Relaxed structures: R-3m Sb(0001) on I-4 Ni3P(110)

5 cells of Sb(0001) on 3 of Ni3P(110), with [1-210] along [001]; the film is strained by +0.1% and −0.3% in the plane and +0.1% along its normal. The learned potential PET-MAD placed the film on the substrate, for up to three pairs of terminations. DFT then relaxed up to 6 Å on each side of the interface, with the rest of the substrate held and the rest of the film rigid, and the same atoms of each slab alone.

The interface (Ni72P24Sb40), relaxed in r2SCAN+rVV10:
136
Lattice="4.317 0 0 -2.1585 18.7618 0 0 0 40.32" pbc="T T F"
Ni 3.353 5.364 7.239
Ni 1.195 11.618 7.239
Ni -0.964 17.872 7.239
Ni 0.021 2.955 7.284
Ni 2.179 9.209 7.284
Ni 0.021 15.463 7.284
P 1.187 4.735 7.411
P -0.972 10.989 7.411
P 1.187 17.243 7.411
Ni 3.261 0.662 7.52
Ni 1.103 6.916 7.52
Ni -1.056 13.17 7.52
P 1.118 1.201 7.834
P 3.276 7.455 7.834
P 1.118 13.708 7.834
Ni 2.256 3.033 8.314
Ni 0.097 9.287 8.314
Ni 2.256 15.541 8.314
Ni 2.167 5.585 9.308
Ni 0.008 11.839 9.308
Ni 2.167 18.093 9.308
Ni -0.016 4.324 9.367
Ni 2.142 10.578 9.367
Ni -0.016 16.832 9.367
Ni -0.011 1.933 9.671
Ni 2.148 8.187 9.671
Ni -0.011 14.441 9.671
Ni 2.145 0.707 9.799
Ni -0.014 6.961 9.799
Ni 2.145 13.215 9.799
Ni 2.201 3.341 10.699
Ni 0.042 9.594 10.699
Ni 2.201 15.848 10.699
P 0.994 5.221 11.031
P -1.164 11.475 11.031
P 0.994 17.729 11.031
P 1.157 1.642 11.562
Ni 3.159 5.622 11.609
P 3.316 7.896 11.562
Ni 1 11.876 11.609
P 1.157 14.15 11.562
Ni -1.158 18.13 11.609
Ni -0.021 3.453 11.927
Ni 2.137 9.707 11.927
Ni -0.021 15.961 11.927
Ni 3.338 1.045 11.986
Ni 1.18 7.299 11.986
Ni -0.979 13.553 11.986
Ni 2.141 2.83 13.316
Ni 1.17 5.219 13.302
Ni -0.011 9.079 13.298
Ni -0.958 11.471 13.286
Ni 2.165 15.349 13.288
Ni 1.16 17.74 13.316
Ni 0.976 0.674 13.669
P 3.314 4.636 13.71
Ni 3.141 6.919 13.671
P 1.177 10.886 13.699
Ni 1.033 13.177 13.65
P -1.001 17.161 13.723
P 0.993 7.324 14.25
P -1.115 13.582 14.223
P 3.151 1.084 14.258
Ni 0.036 2.952 14.616
Ni 2.205 9.191 14.565
Ni 0.066 15.463 14.558
Ni 2.212 11.84 15.447
Ni -0.005 5.594 15.469
Ni -0.019 18.142 15.5
Ni 2.133 4.357 15.595
Ni 0.008 10.618 15.581
Ni 2.117 16.864 15.577
Ni 2.094 1.999 15.926
Ni -0.087 8.241 15.892
Ni 2.138 14.492 15.853
Ni -0.018 0.699 16.048
Ni 2.132 6.979 16.044
Ni 0.051 13.198 15.991
Ni 2.207 9.623 16.932
Ni 0.053 15.953 16.918
Ni 0.093 3.42 17.015
P 3.136 5.309 17.338
P 1.121 11.508 17.334
P -1.194 17.739 17.369
P -0.967 14.181 17.682
P 3.269 1.687 17.751
P 1.033 7.945 17.782
Ni 0.967 5.731 17.904
Ni -1.074 12.013 17.899
Ni -0.02 9.782 18.046
Ni 2.137 15.932 18.036
Ni 0.959 18.267 17.975
Ni 1.175 13.59 18.122
Ni 1.104 1.063 18.181
Ni 3.18 7.374 18.202
Ni 2.233 3.526 18.26
Sb 0.187 3.855 19.835
Sb -0.315 11.123 20.21
Sb 1.875 15.014 20.338
Sb -0.076 18.709 20.38
Sb 2.349 7.484 20.561
Sb 2.164 2.463 21.756
Sb -0.284 13.678 21.787
Sb 0.163 6.095 21.884
Sb 1.956 10.013 21.884
Sb 2.08 17.465 21.95
Sb -0.029 1.269 23.964
Sb 2.11 4.962 24.118
Sb -0.096 8.691 24.055
Sb 2.096 12.48 24.094
Sb -0.078 16.233 24.079
Sb -0.065 3.702 25.613
Sb 2.093 7.454 25.613
Sb -0.065 11.207 25.613
Sb 2.094 14.959 25.613
Sb -0.065 18.712 25.613
Sb 2.094 2.451 27.878
Sb -0.065 6.204 27.878
Sb 2.093 9.956 27.878
Sb -0.065 13.708 27.878
Sb 2.094 17.461 27.878
Sb -0.06 1.197 29.372
Sb 2.098 4.949 29.372
Sb -0.06 8.702 29.372
Sb 2.098 12.454 29.372
Sb -0.06 16.206 29.372
Sb -0.06 3.692 31.696
Sb 2.099 7.444 31.696
Sb -0.06 11.196 31.696
Sb 2.099 14.949 31.696
Sb -0.06 18.701 31.696
Sb 2.097 2.441 33.199
Sb -0.061 6.193 33.199
Sb 2.097 9.946 33.199
Sb -0.061 13.698 33.199
Sb 2.097 17.45 33.199

The strained slab of R-3m Sb(0001) alone (Sb40), relaxed in r2SCAN+rVV10:
40
Lattice="4.317 0 0 -2.1585 18.7618 0 0 0 25.92" pbc="T T F"
Sb 2.095 0 6.477
Sb -0.063 3.753 6.478
Sb 2.095 7.505 6.477
Sb -0.063 11.257 6.477
Sb 2.095 15.009 6.478
Sb 2.095 2.495 8.002
Sb -0.064 6.248 8.002
Sb 2.095 10 8.001
Sb -0.063 13.752 8.002
Sb 2.095 17.505 8.002
Sb -0.065 1.231 10.317
Sb 2.093 4.984 10.317
Sb -0.065 8.736 10.317
Sb 2.093 12.488 10.317
Sb -0.065 16.241 10.317
Sb -0.065 3.724 11.833
Sb 2.094 7.476 11.833
Sb -0.065 11.229 11.833
Sb 2.094 14.981 11.833
Sb -0.065 18.733 11.833
Sb 2.094 2.473 14.098
Sb -0.065 6.226 14.098
Sb 2.094 9.978 14.098
Sb -0.065 13.73 14.098
Sb 2.094 17.483 14.098
Sb -0.06 1.219 15.592
Sb 2.099 4.971 15.592
Sb -0.06 8.723 15.592
Sb 2.099 12.476 15.592
Sb -0.06 16.228 15.592
Sb -0.06 3.713 17.916
Sb 2.099 7.466 17.916
Sb -0.06 11.218 17.916
Sb 2.099 14.97 17.916
Sb -0.06 18.723 17.916
Sb 2.097 2.463 19.419
Sb -0.061 6.215 19.419
Sb 2.097 9.968 19.419
Sb -0.061 13.72 19.419
Sb 2.097 17.472 19.419
